Relaxed structures: In0.625Al0.375As/AlAs0.8125Sb0.1875 on In0.3125Al0.6875As(001)

Each layer is strained to the substrate's lattice, and an alloy is one quasirandom cell.

Bulk In0.625Al0.375As, strained in its (001) plane (In0.625Al0.375As), relaxed in r2SCAN+rVV10:
{"group": "Pm", "cell": {"a": 8.198, "b": 8.198, "c": 12.112, "beta": 90.0}, "sites": [["Al", "1a", 0.5045, 0, 0.5673], ["Al", "1b", 0.5036, 0.5, 0.058], ["Al", "1b", 0.5039, 0.5, 0.5669], ["Al", "1b", 0.9953, 0.5, 0.5666], ["Al", "2c", 0.7458, 0.2539, 0.8083], ["As", "1a", 0.25, 0, 0.1877], ["As", "1a", 0.2627, 0, 0.6821], ["As", "1a", 0.7358, 0, 0.6969], ["As", "1a", 0.7502, 0, 0.1916], ["As", "1b", 0.2495, 0.5, 0.6727], ["As", "1b", 0.2633, 0.5, 0.1781], ["As", "1b", 0.7366, 0.5, 0.1818], ["As", "1b", 0.7493, 0.5, 0.6877], ["As", "2c", 0.5017, 0.25, 0.4546], ["As", "2c", 0.5123, 0.2633, 0.9351], ["As", "2c", 0.9882, 0.25, 0.9255], ["As", "2c", 0.999, 0.2634, 0.4451], ["In", "1a", 0.5035, 0, 0.0579], ["In", "1a", 0.9944, 0, 0.567], ["In", "1a", 0.9967, 0, 0.0579], ["In", "1b", 0.9967, 0.5, 0.058], ["In", "2c", 0.2544, 0.2546, 0.8084], ["In", "2c", 0.2549, 0.2545, 0.3167], ["In", "2c", 0.7457, 0.2547, 0.3172]]}

Bulk AlAs0.8125Sb0.1875, strained in its (001) plane (AlAs0.8125Sb0.1875), relaxed in r2SCAN+rVV10:
{"group": "Pmm2", "cell": {"a": 8.198, "b": 8.198, "c": 11.439}, "sites": [["Al", "2e", 0.2355, 0, 0.8072], ["Al", "2e", 0.247, 0, 0.315], ["Al", "2f", 0.2359, 0.5, 0.3078], ["Al", "2f", 0.2375, 0.5, 0.8054], ["Al", "2g", 0, 0.2482, 0.0602], ["Al", "2g", 0, 0.2492, 0.5582], ["Al", "2h", 0.5, 0.2382, 0.5689], ["Al", "2h", 0.5, 0.25, 0.0777], ["As", "1a", 0, 0, 0.4376], ["As", "1a", 0, 0, 0.9379], ["As", "1b", 0, 0.5, 0.4382], ["As", "1b", 0, 0.5, 0.9375], ["As", "1c", 0.5, 0, 0.4371], ["As", "4i", 0.2429, 0.2476, 0.1901], ["As", "4i", 0.2438, 0.248, 0.6848], ["Sb", "1c", 0.5, 0, 0.937], ["Sb", "1d", 0.5, 0.5, 0.4372], ["Sb", "1d", 0.5, 0.5, 0.9371]]}

A superlattice of the two layers (31 Al, 44 As, 17 In and 4 Sb atoms), relaxed in r2SCAN:
96
Lattice="8.1982 0 0 0 8.1982 0 0 0 35.3255" pbc="T T T"
In 0.013 0.007 0.727
Al 4.088 3.992 0.739
In 0.011 4.09 0.725
In 4.089 0.092 0.77
As 2.156 4.067 2.228
As 6.043 4.067 2.184
As 6.163 0.014 2.317
As 2.038 0.014 2.358
In 6.103 6.101 3.816
In 2.07 2.082 3.922
In 6.132 2.085 3.864
In 2.098 6.102 3.874
As 8.171 6.029 5.392
As 4.131 2.046 5.531
As 8.172 2.156 5.452
As 4.131 6.144 5.52
Al 4.138 4.098 6.882
Al 8.152 4.109 6.888
Al 4.142 8.193 6.888
In 8.144 8.177 6.891
As 2.049 4.102 8.156
As 6.14 4.102 8.346
As 2.156 8.192 8.272
As 6.027 8.193 8.462
In 2.089 2.088 9.797
Al 6.112 2.083 9.796
In 2.091 6.107 9.804
Al 6.111 6.113 9.8
As 8.099 2.052 11.206
As 8.099 6.145 11.207
As 4.205 2.167 11.336
As 4.206 6.029 11.336
In 8.159 -0.001 12.799
Al 4.138 4.101 12.836
In 8.16 4.099 12.81
In 4.137 8.194 12.799
As 2.144 4.105 14.257
As 6.051 4.105 14.344
As 2.049 8.192 14.342
As 6.147 8.192 14.428
In 2.079 2.073 15.896
In 2.065 6.125 15.918
In 6.122 2.072 15.96
In 6.137 6.125 15.982
As 0.019 2.067 17.494
As 4.081 2.055 17.571
As 0.02 6.133 17.551
As 4.081 6.144 17.579
Al 0.01 0.029 18.862
Al 4.091 0.002 18.92
Al 0.01 4.072 18.894
Al 4.091 4.098 18.931
As 2.03 0.025 20.282
As 6.169 0.025 20.264
As 2.035 4.076 20.298
As 6.164 4.076 20.279
Al 1.958 6.153 21.62
Al 6.241 6.153 21.607
Al 2.052 2.047 21.712
Al 6.148 2.048 21.699
As 4.102 2.049 23.119
As 8.196 2.05 23.072
Sb 4.103 6.153 23.116
As 8.195 6.151 23.075
Al 8.197 0.008 24.451
Al 8.197 4.094 24.45
Al 4.101 0.098 24.61
Al 4.101 4.005 24.608
As 1.99 0.018 25.905
As 6.209 0.018 25.908
As 1.989 4.086 25.908
As 6.21 4.086 25.91
Al 1.925 2.05 27.3
Al 6.275 2.05 27.301
Al 1.941 6.153 27.28
Al 6.258 6.153 27.28
As 0 2.046 28.797
Sb 4.1 2.052 28.769
As 0 6.159 28.791
Sb 4.1 6.154 28.769
Al 8.197 0.018 30.202
Al 8.197 4.089 30.173
Al 4.101 0.004 30.375
Al 4.101 4.103 30.371
As 1.99 4.087 31.642
As 6.209 4.088 31.649
As 2.005 0.024 31.669
As 6.194 0.024 31.676
Al 1.944 6.145 32.997
Al 6.253 6.145 33.009
Al 2.034 2.068 33.075
Al 6.165 2.068 33.085
As 0.006 2.049 34.441
As 4.094 2.137 34.46
As 0.005 6.15 34.452
Sb 4.093 6.071 34.486
